Relaxed structures: Im-3m Cs(110) on P63/m LaBr3(10-10)

5 cells of Cs(110) on 4 of LaBr3(10-10), with [1-10] along [0001]; the film is strained by +3.6% and +3.5% in the plane and −2.2% along its normal. The learned potential PET-MAD placed the film on the substrate, for up to three pairs of terminations. DFT then relaxed up to 6 Å on each side of the interface, with the rest of the substrate held and the rest of the film rigid, and the same atoms of each slab alone.

The interface (Br72Cs15La24), relaxed in r2SCAN+rVV10:
111
Lattice="-9.0303 0 0 -4.5152 -15.9461 0 0 0 43.2" pbc="T T F"
Br -7.9 -11.011 6.631
Br -3.385 -11.011 6.631
Br -7.9 -3.038 6.631
Br -3.385 -3.038 6.631
Br -12.415 -14.121 8.099
Br -7.9 -14.121 8.099
Br -7.9 -6.148 8.099
Br -3.385 -6.148 8.099
La -10.155 -11.942 8.413
La -5.64 -11.942 8.413
La -5.64 -3.969 8.413
La -1.125 -3.969 8.413
Br -10.155 -8.866 8.708
Br -5.64 -8.866 8.708
Br -5.64 -0.893 8.708
Br -1.125 -0.893 8.708
Br -7.902 -11.131 10.369
Br -3.386 -11.131 10.369
Br -7.902 -3.158 10.369
Br -3.386 -3.158 10.369
La -7.902 -8 10.648
La -3.387 -8 10.648
La -7.902 -0.027 10.648
La -3.387 -0.027 10.648
Br -10.161 -13.881 10.887
Br -5.645 -13.881 10.887
Br -10.161 -5.908 10.887
Br -5.645 -5.908 10.887
Br -10.159 -9.234 12.355
Br -5.644 -9.234 12.355
Br -5.644 -1.261 12.355
Br -1.129 -1.261 12.355
Br -12.417 -14.685 13.546
Br -7.902 -14.685 13.546
Br -7.902 -6.712 13.546
Br -3.386 -6.712 13.546
Br -7.902 -10.081 15.013
Br -3.386 -10.081 15.013
Br -7.902 -2.108 15.013
Br -3.386 -2.108 15.013
La -10.159 -7.973 15.252
La -5.644 -7.973 15.252
La -5.644 0 15.252
La -1.129 0 15.252
Br -10.159 -12.807 15.608
Br -5.644 -12.807 15.608
Br -10.159 -4.833 15.608
Br -5.644 -4.833 15.608
Br -12.417 -15.099 17.198
Br -7.902 -15.099 17.198
Br -7.902 -7.126 17.198
Br -3.386 -7.126 17.198
La -7.902 -11.96 17.554
La -3.386 -11.96 17.554
La -7.902 -3.987 17.554
La -3.386 -3.987 17.554
Br -10.159 -9.851 17.793
Br -5.644 -9.851 17.793
Br -5.644 -1.878 17.793
Br -1.129 -1.878 17.793
Br -10.159 -13.221 19.26
Br -5.644 -13.221 19.26
Br -10.159 -5.248 19.26
Br -5.644 -5.248 19.26
Br -7.902 -10.698 20.451
Br -3.386 -10.698 20.451
Br -7.902 -2.725 20.451
Br -3.386 -2.725 20.451
Br -7.902 -14.066 21.942
Br -7.901 -6.087 21.947
Br -12.413 -14.072 21.972
Br -3.386 -6.079 21.979
La -10.164 -11.964 22.097
La -5.636 -11.966 22.096
La -10.146 -3.974 22.126
La -5.657 -3.974 22.124
Br -10.191 -8.825 22.425
Br -5.603 -8.826 22.421
Br -5.645 -0.851 22.445
Br -1.127 -0.851 22.449
Br -7.896 -11.11 24.084
Br -3.383 -11.083 24.106
Br -3.39 -3.124 24.091
La -7.893 -8.069 24.237
Br -7.9 -3.149 24.199
La -3.383 -8.025 24.349
La -7.898 -0.091 24.334
La -3.392 -0.041 24.318
Br -10.156 -13.767 24.927
Br -5.633 -13.773 24.916
Br -10.167 -5.855 24.955
Br -5.634 -5.857 24.958
Br -5.536 -1.07 26.347
Br -1.255 -1.077 26.331
Br -10.066 -9.104 26.387
Br -5.702 -9.105 26.387
Cs -7.837 -12.112 27.42
Cs -3.324 -11.718 27.483
Cs -3.414 -3.877 27.476
Cs -7.918 -6.501 27.989
Cs -7.942 -0.774 28.859
Cs -4.501 -13.361 32.381
Cs -9.016 -10.171 32.381
Cs -4.501 -6.982 32.381
Cs -9.016 -3.793 32.381
Cs -4.501 -0.604 32.381
Cs -9.015 -13.362 36.637
Cs -4.5 -10.173 36.637
Cs -9.015 -6.983 36.637
Cs -4.5 -3.794 36.637
Cs -9.015 -0.605 36.637

The strained slab of Im-3m Cs(110) alone (Cs15), relaxed in r2SCAN+rVV10:
15
Lattice="-9.0303 0 0 -4.5152 -15.9461 0 0 0 21.6" pbc="T T F"
Cs -9.114 -13.331 6.522
Cs -4.597 -10.149 6.538
Cs -9.109 -6.958 6.525
Cs -4.597 -3.768 6.529
Cs -9.114 -0.574 6.53
Cs -4.559 -13.348 10.822
Cs -9.075 -10.159 10.822
Cs -4.559 -6.97 10.822
Cs -9.075 -3.781 10.822
Cs -4.559 -0.591 10.822
Cs -9.073 -13.35 15.078
Cs -4.558 -10.16 15.078
Cs -9.073 -6.971 15.078
Cs -4.558 -3.782 15.078
Cs -9.073 -0.593 15.078
